Relaxed point defects in HgCdTeS (R3m)

Each is one defect in a periodic cell, named by the atoms that it adds and removes. Nearby atoms may have rearranged, and its site needn't be the most stable one. Unless it was free, the lattice is the bulk crystal's, which may come from another functional.

Hg in place of one S atom (Cd12Hg13S11Te12, charge -2), loosely relaxed in r2SCAN:
48
Lattice="-8.8071 2.5424 -7.2133 -2.2018 -8.8984 -7.2133 -11.0089 1.2712 7.2133" pbc="T T T"
Hg -10.026 -5.773 -13.082
Cd -11.062 -3.675 -11.547
Hg -11.384 -6.597 -10.676
Te -10.991 -3.698 -8.488
Te -15.379 -3.828 -8.392
Te -6.618 -3.823 -8.409
Te -3.942 -7.873 -8.17
Te -8.788 0.524 -8.175
Hg -4.529 -5.312 -7.405
Hg -8.892 -5.14 -7.362
Hg -6.87 -1.267 -7.412
Hg -10.834 -1.131 -7.353
Hg -13.119 -5.062 -7.312
Hg -17.623 -5.059 -7.246
S -8.795 -5.077 -4.77
S -4.532 -5.031 -4.762
S -6.625 -1.405 -4.768
S -17.389 -5.069 -4.653
S -13.171 -5.097 -4.688
S -15.392 -1.259 -4.655
S -11.079 -1.344 -4.681
S -19.69 -1.084 -4.652
S -13.307 2.517 -4.671
Cd -6.514 1.164 -4.362
Cd -10.955 -6.325 -4.067
Cd -6.627 -6.366 -4.033
Cd -13.239 -2.608 -3.983
Cd -8.826 -2.552 -4.038
Cd -17.607 -2.538 -4.043
Cd -15.483 1.278 -3.976
Cd -4.527 -2.609 -3.946
Cd -15.327 -6.36 -3.782
Cd -11.586 0.933 -3.601
Te -6.488 1.222 -1.277
Te -10.998 -6.359 -1.246
Te -8.815 -2.509 -1.182
Te -13.254 -2.571 -1.11
Te -4.433 -2.556 -1.097
Te -15.458 1.248 -1.106
Te -11.236 1.135 -0.756
Hg -8.73 0.066 -0.097
Hg -4.194 0.082 -0.121
Hg -11.002 -3.85 -0.032
Hg -6.657 -3.833 -0.023
Hg -13.529 -0.184 0.297
S -8.793 0.041 2.526
S -13.279 -0.04 2.793
Cd -10.966 -1.194 3.428

Hg in place of one S atom (Cd12Hg13S11Te12, charge -4), loosely relaxed in r2SCAN:
48
Lattice="-8.8071 2.5424 -7.2133 -2.2018 -8.8984 -7.2133 -11.0089 1.2712 7.2133" pbc="T T T"
Hg -10.996 -6.337 -13.08
Cd -10.905 -3.844 -11.656
Hg -10.984 -6.347 -10.179
Te -15.399 -3.81 -8.359
Te -6.637 -3.835 -8.386
Te -11.007 -3.556 -8.386
Te -4.083 -7.826 -8.281
Te -8.82 0.386 -8.279
Hg -8.969 -5.183 -7.403
Hg -17.718 -5.022 -7.371
Hg -4.496 -5.275 -7.337
Hg -13.094 -5.1 -7.302
Hg -6.815 -1.256 -7.342
Hg -10.823 -1.134 -7.071
S -13.206 -5.143 -4.69
S -8.826 -5.099 -4.746
S -4.468 -5.098 -4.714
S -17.425 -5.026 -4.739
S -15.387 -1.256 -4.652
S -6.65 -1.323 -4.715
S -19.665 -1.129 -4.734
S -11.08 -1.42 -4.512
S -13.361 2.549 -4.499
Cd -10.944 1.292 -4.44
Cd -6.586 1.367 -4.435
Cd -6.637 -6.337 -4.019
Cd -8.806 -2.584 -4.017
Cd -4.548 -2.626 -3.992
Cd -17.59 -2.53 -4.035
Cd -15.407 -6.364 -3.863
Cd -10.964 -6.331 -3.923
Cd -13.257 -2.652 -3.943
Cd -15.527 1.289 -3.947
Te -6.372 1.134 -1.164
Te -11.241 -6.492 -1.133
Te -13.265 -2.524 -1.079
Te -8.805 -2.529 -1.146
Te -4.352 -2.513 -1.115
Te -15.422 1.212 -1.08
Te -11.127 1.209 -1.112
Hg -11.009 -3.94 -0.149
Hg -8.769 0.116 -0.092
Hg -6.562 -3.781 -0.04
Hg -13.204 0.002 0.217
Hg -4.184 0.083 0.158
S -8.855 0.037 2.522
S -13.304 -0.052 2.742
Cd -11.012 -1.254 3.353

Hg in place of one S atom (Cd12Hg13S11Te12, charge -1, atomic moments summing to 0.5 μB), loosely relaxed in r2SCAN:
48
Lattice="-8.8071 2.5424 -7.2133 -2.2018 -8.8984 -7.2133 -11.0089 1.2712 7.2133" pbc="T T T"
Hg -10.181 -5.849 -13.104
Cd -10.99 -3.593 -11.425
Hg -11.344 -6.59 -10.481
Te -11.001 -3.715 -8.471
Te -15.397 -3.822 -8.402
Te -6.616 -3.823 -8.395
Te -3.951 -7.865 -8.159
Te -8.79 0.518 -8.157
Hg -4.5 -5.29 -7.417
Hg -6.836 -1.253 -7.429
Hg -10.86 -1.105 -7.38
Hg -17.633 -5.072 -7.285
Hg -13.169 -5.08 -7.307
Hg -8.873 -5.128 -7.345
S -8.786 -5.072 -4.763
S -4.473 -5.068 -4.765
S -6.631 -1.335 -4.772
S -17.417 -5.074 -4.67
S -13.172 -5.102 -4.696
S -15.407 -1.268 -4.657
S -11.076 -1.345 -4.724
S -19.709 -1.101 -4.67
S -13.303 2.523 -4.71
Cd -6.403 1.18 -4.221
Cd -6.613 -6.364 -4.038
Cd -10.95 -6.325 -4.045
Cd -13.238 -2.606 -3.996
Cd -4.525 -2.606 -3.979
Cd -17.609 -2.536 -4.024
Cd -8.823 -2.541 -4.043
Cd -15.48 1.278 -3.992
Cd -15.317 -6.359 -3.789
Cd -11.574 0.939 -3.677
Te -6.502 1.22 -1.252
Te -11.029 -6.378 -1.225
Te -8.821 -2.528 -1.194
Te -4.454 -2.571 -1.136
Te -13.252 -2.55 -1.128
Te -15.436 1.237 -1.125
Te -11.253 1.131 -0.824
Hg -11.018 -3.852 -0.07
Hg -8.78 0.034 -0.1
Hg -4.179 0.041 -0.144
Hg -6.666 -3.838 -0.013
Hg -13.493 -0.167 0.301
S -8.799 0.04 2.514
S -13.273 -0.036 2.796
Cd -10.96 -1.183 3.425

Hg in place of one Te atom (Cd12Hg13S12Te11, charge -2), loosely relaxed in r2SCAN:
48
Lattice="-8.8071 2.5424 -7.2133 -2.2018 -8.8984 -7.2133 -11.0089 1.2712 7.2133" pbc="T T T"
S -10.986 -6.348 -11.455
Cd -11.015 -3.719 -11.074
Te -15.896 -3.963 -8.381
Te -6.69 -3.868 -8.34
Te -3.879 -7.817 -8.17
Te -11.179 -3.604 -8.239
Te -8.692 0.535 -8.196
Hg -9.057 -5.238 -7.594
Hg -13.544 -4.94 -7.372
Hg -10.796 -0.985 -7.276
Hg -18.354 -5.43 -6.886
Hg -20.951 -4.421 -6.531
S -8.715 -5.037 -4.937
S -13.237 -5.048 -4.771
S -15.417 -1.276 -4.774
S -4.407 -5.094 -4.71
S -6.604 -1.279 -4.715
S -10.989 -1.244 -4.674
S -13.177 2.537 -4.662
Cd -10.96 -6.328 -4.5
S -19.792 -1.189 -4.458
S -17.501 -5.134 -4.344
Cd -6.626 -6.329 -3.998
Cd -8.789 -2.581 -4.021
Cd -4.435 -2.57 -4.017
Cd -17.589 -2.524 -3.97
Cd -13.221 -2.522 -4.026
Cd -15.408 1.251 -4.017
Cd -11.043 1.248 -3.902
Cd -15.312 -6.37 -3.785
Cd -6.545 1.196 -3.835
Hg -10.755 -6.46 -1.841
Te -9.132 -2.916 -1.187
Te -13.277 -2.438 -1.179
Te -15.333 1.163 -1.165
Te -4.446 -2.567 -1.143
Te -10.902 1.32 -1.057
Te -6.521 0.999 -1.006
Hg -15.485 -3.95 -0.194
Hg -6.709 -3.918 -0.189
Hg -8.863 -0.398 -0.153
Hg -17.749 0.001 -0.207
Hg -4.058 0.04 -0.048
Hg -11.587 -4.321 0.1
Hg -13.11 0.043 0.1
S -8.793 -0.068 2.429
S -13.186 -0.009 2.662
Cd -10.955 -1.245 3.411

Hg in place of one Te atom (Cd12Hg13S12Te11, charge -4), loosely relaxed in r2SCAN:
48
Lattice="-8.8071 2.5424 -7.2133 -2.2018 -8.8984 -7.2133 -11.0089 1.2712 7.2133" pbc="T T T"
S -11.016 -6.367 -11.296
Cd -11.052 -3.758 -11.161
Te -15.52 -3.906 -8.533
Te -11.078 -3.679 -8.28
Te -6.616 -3.741 -8.315
Te -8.926 0.359 -8.345
Te -3.733 -7.895 -8.074
Hg -8.902 -5.206 -7.52
Hg -13.321 -5.108 -7.35
Hg -11.037 -1.083 -7.271
Hg -17.799 -3.589 -6.518
Hg -20.575 -5.218 -6.389
S -8.761 -5.072 -4.845
S -4.374 -5.071 -4.824
S -6.607 -1.295 -4.765
S -13.197 -5.072 -4.692
S -15.372 -1.216 -4.694
S -10.999 -1.225 -4.671
S -13.198 2.543 -4.716
S -19.927 -1.251 -4.622
Cd -10.961 -6.343 -4.275
Cd -6.521 -6.323 -4.128
S -17.474 -5.263 -3.964
Cd -4.422 -2.592 -4.043
Cd -17.674 -2.497 -3.954
Cd -8.765 -2.542 -4.02
Cd -15.433 1.314 -3.968
Cd -13.211 -2.509 -3.923
Cd -11.065 1.297 -3.893
Cd -6.469 1.134 -3.787
Cd -15.308 -6.499 -3.709
Hg -10.662 -7.155 -1.72
Te -9.114 -2.908 -1.238
Te -4.53 -2.464 -1.167
Te -15.579 1.798 -1.155
Te -13.082 -2.465 -1.089
Te -11.143 1.176 -1.049
Te -6.635 1.008 -0.93
Hg -15.393 -3.963 -0.44
Hg -11.672 -4.856 -0.271
Hg -17.703 0.183 -0.285
Hg -4.067 0.21 -0.181
Hg -6.727 -3.876 -0.126
Hg -9.054 -0.417 -0.127
Hg -13.711 0.056 -0.147
S -8.893 -0.11 2.412
S -13.266 -0.014 2.524
Cd -11.118 -1.343 3.236

Hg in place of one Te atom (Cd12Hg13S12Te11, charge -1, atomic moments summing to 0.6 μB), relaxed in r2SCAN:
48
Lattice="-8.8071 2.5424 -7.2133 -2.2018 -8.8984 -7.2133 -11.0089 1.2712 7.2133" pbc="T T T"
S -10.986 -6.352 -11.556
Cd -11.062 -3.762 -11.059
Te -15.801 -3.863 -8.366
Te -6.688 -3.875 -8.327
Te -3.902 -7.819 -8.207
Te -11.174 -3.601 -8.231
Te -8.699 0.568 -8.202
Hg -9.066 -5.248 -7.605
Hg -4.507 -5.256 -7.364
Hg -13.503 -4.995 -7.36
Hg -6.837 -1.297 -7.371
Hg -10.783 -0.986 -7.232
Hg -18.02 -5.311 -6.915
Hg -20.921 -4.374 -6.641
S -8.767 -5.068 -4.953
S -13.27 -5.075 -4.762
S -4.438 -5.114 -4.7
S -15.4 -1.265 -4.676
S -10.994 -1.258 -4.652
S -6.645 -1.308 -4.701
S -13.19 2.544 -4.651
Cd -11.001 -6.362 -4.5
S -17.582 -5.119 -4.388
S -19.832 -1.205 -4.442
Cd -6.672 -6.329 -4.036
Cd -13.198 -2.563 -3.999
Cd -8.821 -2.627 -4.044
Cd -4.459 -2.584 -4.042
Cd -15.427 1.301 -4.014
Cd -17.599 -2.495 -3.94
Cd -11.028 1.256 -3.933
Cd -15.361 -6.394 -3.817
Cd -6.615 1.166 -3.838
Hg -10.615 -6.417 -1.852
Te -9.028 -2.926 -1.164
Te -4.397 -2.554 -1.156
Te -13.24 -2.565 -1.14
Te -15.442 1.2 -1.146
Te -10.965 1.292 -1.09
Te -6.533 0.995 -1.013
Hg -8.907 -0.364 -0.174
Hg -6.595 -3.841 -0.054
Hg -13.188 -0.013 0.027
Hg -4.075 0.035 -0.021
Hg -11.347 -4.202 0.171
S -8.831 -0.087 2.412
S -13.232 -0.016 2.608
Cd -11.005 -1.222 3.395

Cd in place of one S atom (Cd13Hg12S11Te12, charge -2), relaxed in r2SCAN:
48
Lattice="-8.8071 2.5424 -7.2133 -2.2018 -8.8984 -7.2133 -11.0089 1.2712 7.2133" pbc="T T T"
Hg -10.101 -5.813 -13.04
Cd -11.059 -3.625 -11.575
Cd -11.198 -6.461 -10.53
Te -11.006 -3.765 -8.506
Te -15.38 -3.828 -8.393
Te -6.637 -3.832 -8.396
Te -3.973 -7.876 -8.155
Te -8.81 0.501 -8.159
Hg -4.511 -5.296 -7.408
Hg -6.848 -1.257 -7.42
Hg -10.864 -1.159 -7.388
Hg -17.609 -5.081 -7.262
Hg -13.154 -5.111 -7.272
Hg -8.876 -5.134 -7.293
S -4.542 -5.038 -4.762
S -6.641 -1.411 -4.77
S -17.4 -5.083 -4.653
S -13.182 -5.103 -4.666
S -8.818 -5.095 -4.719
S -11.091 -1.359 -4.724
S -19.701 -1.078 -4.655
S -13.319 2.511 -4.71
S -15.411 -1.272 -4.647
Cd -6.487 1.139 -4.371
Cd -6.628 -6.401 -4.04
Cd -10.984 -6.343 -4.013
Cd -13.232 -2.594 -3.978
Cd -4.536 -2.611 -3.958
Cd -17.621 -2.546 -4.033
Cd -8.858 -2.544 -4.044
Cd -15.463 1.274 -3.975
Cd -11.285 1.099 -3.861
Cd -15.336 -6.366 -3.769
Te -6.552 1.238 -1.296
Te -11.033 -6.386 -1.173
Te -8.818 -2.508 -1.182
Te -4.455 -2.566 -1.113
Te -13.26 -2.548 -1.108
Te -15.44 1.224 -1.107
Te -11.236 1.135 -0.875
Hg -4.229 0.071 -0.153
Hg -11.011 -3.835 -0.053
Hg -8.792 0.06 -0.058
Hg -6.674 -3.843 -0.006
Hg -13.432 -0.131 0.304
S -8.803 0.032 2.548
S -13.289 -0.043 2.812
Cd -10.977 -1.193 3.441

Cd in place of one S atom (Cd13Hg12S11Te12, charge -4), loosely relaxed in r2SCAN:
48
Lattice="-8.8071 2.5424 -7.2133 -2.2018 -8.8984 -7.2133 -11.0089 1.2712 7.2133" pbc="T T T"
Hg -11.031 -6.345 -13.043
Cd -10.897 -3.858 -11.643
Cd -10.98 -6.343 -10.167
Te -15.407 -3.81 -8.365
Te -6.638 -3.832 -8.396
Te -11.011 -3.58 -8.402
Te -4.078 -7.823 -8.292
Te -8.811 0.392 -8.278
Hg -8.959 -5.177 -7.392
Hg -17.733 -5.019 -7.385
Hg -4.496 -5.273 -7.341
Hg -13.111 -5.085 -7.286
Hg -6.81 -1.253 -7.347
Hg -10.817 -1.142 -7.086
S -17.437 -5.027 -4.758
S -13.204 -5.137 -4.687
S -8.815 -5.093 -4.745
S -4.456 -5.098 -4.72
S -15.391 -1.259 -4.658
S -6.646 -1.31 -4.723
S -19.671 -1.131 -4.747
S -11.08 -1.41 -4.515
S -13.346 2.54 -4.498
Cd -10.938 1.287 -4.373
Cd -6.604 1.385 -4.415
Cd -6.622 -6.343 -4.024
Cd -8.801 -2.57 -4.022
Cd -4.548 -2.623 -4.008
Cd -17.599 -2.534 -4.047
Cd -15.422 -6.355 -3.867
Cd -10.956 -6.326 -3.915
Cd -13.256 -2.644 -3.944
Cd -15.516 1.284 -3.948
Te -8.811 -2.531 -1.151
Te -6.388 1.141 -1.169
Te -11.268 -6.509 -1.128
Te -13.264 -2.52 -1.081
Te -4.356 -2.521 -1.133
Te -15.412 1.211 -1.083
Te -11.102 1.223 -1.109
Hg -11.013 -3.955 -0.158
Hg -8.761 0.1 -0.074
Hg -6.564 -3.779 -0.045
Hg -4.182 0.081 0.148
Hg -13.196 0.003 0.221
S -8.846 0.034 2.528
S -13.302 -0.051 2.749
Cd -11.009 -1.264 3.36

Cd in place of one S atom (Cd13Hg12S11Te12, charge -1, atomic moments summing to 0.5 μB), loosely relaxed in r2SCAN:
48
Lattice="-8.8071 2.5424 -7.2133 -2.2018 -8.8984 -7.2133 -11.0089 1.2712 7.2133" pbc="T T T"
Hg -10.251 -5.76 -12.971
Cd -10.969 -3.472 -11.449
Cd -11.174 -6.576 -10.346
Te -11.031 -3.834 -8.52
Te -15.414 -3.822 -8.41
Te -6.635 -3.831 -8.395
Te -3.979 -7.862 -8.152
Te -8.823 0.492 -8.132
Hg -10.895 -1.166 -7.436
Hg -17.652 -5.09 -7.324
Hg -13.239 -5.134 -7.263
Hg -8.856 -5.13 -7.305
S -4.486 -5.044 -4.773
S -11.082 -1.376 -4.778
S -6.632 -1.337 -4.784
S -17.422 -5.075 -4.687
S -13.172 -5.105 -4.672
S -8.79 -5.077 -4.735
S -15.416 -1.276 -4.661
S -13.287 2.511 -4.716
Cd -6.364 1.162 -4.222
Cd -6.603 -6.391 -4.053
Cd -8.838 -2.524 -4.062
Cd -10.946 -6.327 -3.994
Cd -13.235 -2.589 -4.001
Cd -4.536 -2.595 -3.978
Cd -17.622 -2.535 -4.026
Cd -15.453 1.271 -3.997
Cd -11.282 1.061 -3.89
Cd -15.322 -6.352 -3.779
Te -11.101 -6.434 -1.162
Te -8.836 -2.538 -1.208
Te -6.55 1.209 -1.244
Te -4.484 -2.584 -1.138
Te -13.261 -2.515 -1.13
Te -15.428 1.209 -1.13
Te -11.265 1.123 -0.899
Hg -15.496 -4.001 -0.216
Hg -17.841 0.023 -0.235
Hg -11.041 -3.872 -0.111
Hg -8.849 0.012 -0.069
Hg -4.189 0.022 -0.133
Hg -6.7 -3.849 -0.009
Hg -13.448 -0.13 0.338
S -10.874 -3.596 2.521
S -8.786 0.045 2.533
S -13.272 -0.033 2.832
Cd -10.944 -1.159 3.447

Cd in place of one S atom (Cd13Hg12S11Te12, charge -3, atomic moments summing to 0.6 μB), loosely relaxed in r2SCAN:
48
Lattice="-8.8071 2.5424 -7.2133 -2.2018 -8.8984 -7.2133 -11.0089 1.2712 7.2133" pbc="T T T"
Hg -11.091 -6.353 -12.953
Cd -10.896 -3.793 -11.684
Cd -10.952 -6.348 -10.18
Te -11.037 -3.689 -8.463
Te -15.409 -3.823 -8.372
Te -6.659 -3.846 -8.388
Te -4.054 -7.821 -8.218
Te -8.807 0.415 -8.202
Hg -8.943 -5.171 -7.313
Hg -4.499 -5.242 -7.339
Hg -17.709 -5.021 -7.331
Hg -6.796 -1.275 -7.349
Hg -13.17 -5.088 -7.217
Hg -10.847 -1.165 -7.205
S -8.819 -5.096 -4.704
S -4.451 -5.07 -4.719
S -17.413 -5.047 -4.705
S -15.398 -1.265 -4.672
S -6.624 -1.312 -4.725
S -19.668 -1.096 -4.702
S -13.19 -5.144 -4.649
S -11.083 -1.445 -4.624
S -13.37 2.55 -4.578
Cd -11.01 1.236 -4.381
Cd -6.555 1.355 -4.443
Cd -6.609 -6.347 -4.035
Cd -13.259 -2.63 -3.959
Cd -8.801 -2.555 -4.036
Cd -4.493 -2.586 -4.033
Cd -17.603 -2.535 -4.042
Cd -15.505 1.27 -3.96
Cd -10.955 -6.33 -3.853
Cd -15.381 -6.373 -3.827
Te -8.822 -2.532 -1.162
Te -4.371 -2.514 -1.153
Te -6.471 1.161 -1.212
Te -11.044 1.252 -1.176
Te -11.253 -6.504 -1.053
Te -13.248 -2.526 -1.097
Te -15.423 1.232 -1.098
Hg -11.007 -3.935 -0.114
Hg -6.582 -3.793 -0.059
Hg -8.784 0.047 -0.011
Hg -13.208 0.008 0.127
Hg -4.206 0.08 0.064
S -8.841 0.047 2.563
S -13.243 -0.019 2.683
Cd -11.002 -1.218 3.396

Cd in place of one Te atom (Cd13Hg12S12Te11, charge +4), relaxed in r2SCAN:
48
Lattice="-8.8071 2.5424 -7.2133 -2.2018 -8.8984 -7.2133 -11.0089 1.2712 7.2133" pbc="T T T"
S -10.977 -6.325 -11.726
Cd -11.058 -3.76 -11.203
Te -4.251 -7.434 -8.367
Te -11.009 -3.756 -8.353
Te -6.664 -3.825 -8.396
Te -15.576 -3.56 -8.374
Te -8.886 0.014 -8.278
Hg -8.884 -5.124 -7.263
Hg -13.37 -4.82 -7.308
Hg -6.655 -1.437 -7.096
Hg -17.154 -5.288 -7.004
Hg -4.579 -4.981 -7.036
Hg -11.305 -1.434 -6.961
Hg -15.126 -1.069 -7.006
Hg -9.241 2.417 -6.916
Cd -11.057 -6.3 -4.686
S -8.84 -5.084 -4.688
S -13.226 -5.012 -4.704
S -13.129 2.608 -4.674
S -17.592 -5.055 -4.578
S -19.821 -1.265 -4.589
S -6.647 -1.243 -4.595
S -4.453 -5.058 -4.546
S -15.354 -1.235 -4.529
S -10.976 -1.209 -4.509
Cd -15.226 1.304 -4.101
Cd -15.363 -6.332 -3.987
Cd -6.663 -6.35 -4.004
Cd -8.825 -2.573 -4.012
Cd -17.574 -2.501 -4.026
Cd -4.488 -2.535 -3.996
Cd -13.14 -2.525 -3.931
Cd -11.021 1.328 -3.866
Cd -6.564 1.276 -3.944
Cd -17.614 2.408 -2.158
Te -8.716 -2.862 -1.149
Te -13.304 -2.603 -1.095
Te -4.279 -2.41 -1.142
Te -15.336 1.22 -1.116
Te -6.531 1.236 -1.109
Te -11.018 1.439 -1.042
Hg -8.848 -0.189 -0.684
Hg -4.228 0.132 -0.021
Hg -12.885 -0.171 0.11
Hg -11.034 -3.39 0.163
S -8.831 0.038 2.548
S -13.302 0.049 2.593
Cd -11.227 -1.299 3.218

Cd in place of one Te atom (Cd13Hg12S12Te11, charge -2), loosely relaxed in r2SCAN:
48
Lattice="-8.8071 2.5424 -7.2133 -2.2018 -8.8984 -7.2133 -11.0089 1.2712 7.2133" pbc="T T T"
S -10.963 -6.331 -11.519
Cd -11.031 -3.719 -11.083
Te -15.884 -3.941 -8.416
Te -6.712 -3.876 -8.37
Te -11.189 -3.607 -8.251
Te -3.881 -7.812 -8.182
Te -8.7 0.534 -8.19
Hg -9.078 -5.236 -7.563
Hg -13.553 -4.938 -7.337
Hg -10.806 -0.999 -7.28
Hg -18.296 -5.467 -6.975
Hg -20.904 -4.436 -6.594
S -8.724 -5.035 -4.958
S -13.256 -5.041 -4.77
S -15.418 -1.275 -4.784
S -4.41 -5.086 -4.733
S -6.607 -1.278 -4.731
S -10.987 -1.239 -4.68
S -13.173 2.545 -4.679
S -19.811 -1.177 -4.459
S -17.521 -5.136 -4.421
Cd -10.97 -6.328 -4.217
Cd -6.64 -6.309 -4.048
Cd -8.784 -2.596 -4.049
Cd -4.437 -2.565 -4.034
Cd -17.589 -2.523 -3.993
Cd -13.215 -2.529 -4.039
Cd -15.402 1.259 -4.035
Cd -6.539 1.196 -3.854
Cd -11.029 1.26 -3.938
Cd -15.327 -6.344 -3.793
Cd -10.556 -6.161 -1.621
Te -9.144 -2.874 -1.202
Te -4.448 -2.568 -1.158
Te -13.313 -2.392 -1.183
Te -15.324 1.106 -1.177
Te -10.876 1.346 -1.091
Te -6.521 1.016 -1.024
Hg -15.507 -3.949 -0.208
Hg -6.731 -3.89 -0.19
Hg -17.769 -0.016 -0.206
Hg -8.851 -0.365 -0.11
Hg -4.068 0.039 -0.066
Hg -13.05 0.086 0.112
Hg -11.645 -4.227 0.166
S -8.792 -0.065 2.449
S -13.188 0.007 2.655
Cd -10.954 -1.224 3.413

Cd in place of one Te atom (Cd13Hg12S12Te11, charge -4), relaxed in r2SCAN:
48
Lattice="-8.8071 2.5424 -7.2133 -2.2018 -8.8984 -7.2133 -11.0089 1.2712 7.2133" pbc="T T T"
S -10.971 -6.365 -11.493
Cd -11.029 -3.764 -11.061
Cd -18.716 -4.863 -8.703
Te -15.734 -3.936 -8.463
Te -6.576 -3.838 -8.256
Te -11.206 -3.807 -8.206
Te -8.854 0.404 -8.196
Te -3.924 -7.897 -8.141
Hg -8.935 -5.157 -7.392
Hg -13.555 -5.16 -7.257
Hg -10.908 -1.197 -7.318
Hg -20.75 -4.802 -6.678
Hg -18.503 -2.687 -6.561
S -8.742 -5.065 -4.801
S -6.557 -1.259 -4.767
S -13.244 -5.124 -4.705
S -4.385 -5.095 -4.72
S -15.374 -1.307 -4.724
S -11.01 -1.265 -4.692
S -13.184 2.511 -4.694
S -17.531 -5.221 -4.439
S -19.89 -1.234 -4.281
Cd -6.559 -6.355 -4.05
Cd -8.731 -2.511 -4.084
Cd -10.909 -6.471 -4.01
Cd -4.424 -2.573 -3.993
Cd -15.418 1.2 -4.004
Cd -17.588 -2.649 -3.883
Cd -13.222 -2.56 -3.937
Cd -6.484 1.207 -3.857
Cd -11.002 1.252 -3.925
Cd -15.406 -6.381 -3.746
Hg -11.729 -5.193 -1.624
Te -9.088 -2.663 -1.307
Te -15.42 1.471 -1.169
Te -12.994 -2.7 -1.079
Te -4.51 -2.637 -1.123
Te -11.186 1.168 -1.087
Te -6.546 1.097 -1.007
Hg -17.707 0.095 -0.281
Hg -15.348 -3.978 -0.218
Hg -6.853 -3.883 -0.173
Hg -8.937 -0.163 -0.15
Hg -4.143 -0.025 -0.105
Hg -13.57 -0.237 0.103
S -8.844 -0.131 2.444
S -13.224 -0.011 2.712
Cd -11.054 -1.309 3.392

Cd in place of one Te atom (Cd13Hg12S12Te11, charge -1, atomic moments summing to 0.6 μB), relaxed in r2SCAN:
48
Lattice="-8.8071 2.5424 -7.2133 -2.2018 -8.8984 -7.2133 -11.0089 1.2712 7.2133" pbc="T T T"
S -10.969 -6.33 -11.648
Cd -11.049 -3.763 -11.075
Te -15.768 -3.899 -8.391
Te -6.705 -3.892 -8.352
Te -3.959 -7.795 -8.24
Te -11.16 -3.601 -8.248
Te -8.705 0.585 -8.187
Hg -9.076 -5.265 -7.563
Hg -4.505 -5.225 -7.368
Hg -6.87 -1.32 -7.382
Hg -13.46 -4.978 -7.298
Hg -10.791 -0.992 -7.234
Hg -18.048 -5.399 -6.981
Hg -20.978 -4.33 -6.787
S -8.748 -5.064 -4.951
S -13.259 -5.072 -4.729
S -4.416 -5.098 -4.716
S -15.396 -1.265 -4.714
S -10.984 -1.251 -4.653
S -6.638 -1.298 -4.716
S -13.177 2.548 -4.67
S -17.61 -5.101 -4.462
S -19.828 -1.166 -4.408
Cd -10.985 -6.377 -4.216
Cd -6.649 -6.318 -4.063
Cd -8.804 -2.626 -4.056
Cd -4.451 -2.57 -4.051
Cd -13.198 -2.554 -4.016
Cd -17.596 -2.483 -3.963
Cd -15.408 1.294 -4.035
Cd -11.003 1.272 -3.967
Cd -6.626 1.185 -3.87
Cd -15.387 -6.354 -3.849
Cd -10.335 -6.101 -1.65
Te -9.073 -2.928 -1.168
Te -4.402 -2.565 -1.169
Te -13.262 -2.503 -1.151
Te -15.437 1.125 -1.169
Te -10.946 1.323 -1.118
Te -6.565 0.989 -1.045
Hg -6.63 -3.855 -0.1
Hg -8.931 -0.352 -0.129
Hg -13.141 0.036 0.047
Hg -4.118 0.025 -0.045
Hg -11.469 -4.145 0.251
S -8.817 -0.075 2.44
S -13.226 0.012 2.61
Cd -10.994 -1.183 3.412

Cd in place of one Te atom (Cd13Hg12S12Te11, charge -3, atomic moments summing to 0.6 μB), relaxed in r2SCAN:
48
Lattice="-8.8071 2.5424 -7.2133 -2.2018 -8.8984 -7.2133 -11.0089 1.2712 7.2133" pbc="T T T"
S -10.929 -6.364 -11.59
Cd -11.014 -3.777 -11.097
Cd -18.636 -4.781 -8.628
Te -15.79 -3.866 -8.432
Te -3.887 -7.872 -8.181
Te -6.617 -3.862 -8.244
Te -11.238 -3.805 -8.246
Te -8.84 0.292 -8.209
Hg -8.997 -5.183 -7.411
Hg -13.6 -5.156 -7.285
Hg -10.927 -1.237 -7.243
Hg -20.75 -5.037 -6.769
Hg -18.905 -2.621 -6.533
S -8.754 -5.076 -4.807
S -13.253 -5.109 -4.742
S -4.382 -5.107 -4.719
S -15.417 -1.312 -4.724
S -6.573 -1.278 -4.722
S -13.168 2.513 -4.664
S -11.005 -1.28 -4.647
S -17.528 -5.176 -4.531
S -19.835 -1.233 -4.276
Cd -10.895 -6.466 -4.027
Cd -6.568 -6.347 -4.036
Cd -8.744 -2.551 -4.015
Cd -4.421 -2.587 -3.999
Cd -17.56 -2.665 -3.869
Cd -13.249 -2.567 -3.948
Cd -15.394 1.184 -3.949
Cd -6.453 1.219 -3.86
Cd -10.973 1.259 -3.949
Cd -15.413 -6.358 -3.785
Hg -11.828 -5.214 -1.715
Te -9.129 -2.702 -1.206
Te -13.027 -2.669 -1.089
Te -4.462 -2.603 -1.121
Te -11.096 1.189 -1.105
Te -15.4 1.477 -1.122
Te -6.505 1.079 -1.011
Hg -15.37 -3.965 -0.219
Hg -6.806 -3.795 -0.162
Hg -17.647 0.056 -0.221
Hg -8.883 -0.18 -0.112
Hg -4.094 0.005 -0.061
Hg -13.451 -0.163 0.064
S -8.808 -0.109 2.481
S -13.222 -0.01 2.676
Cd -11.028 -1.262 3.351
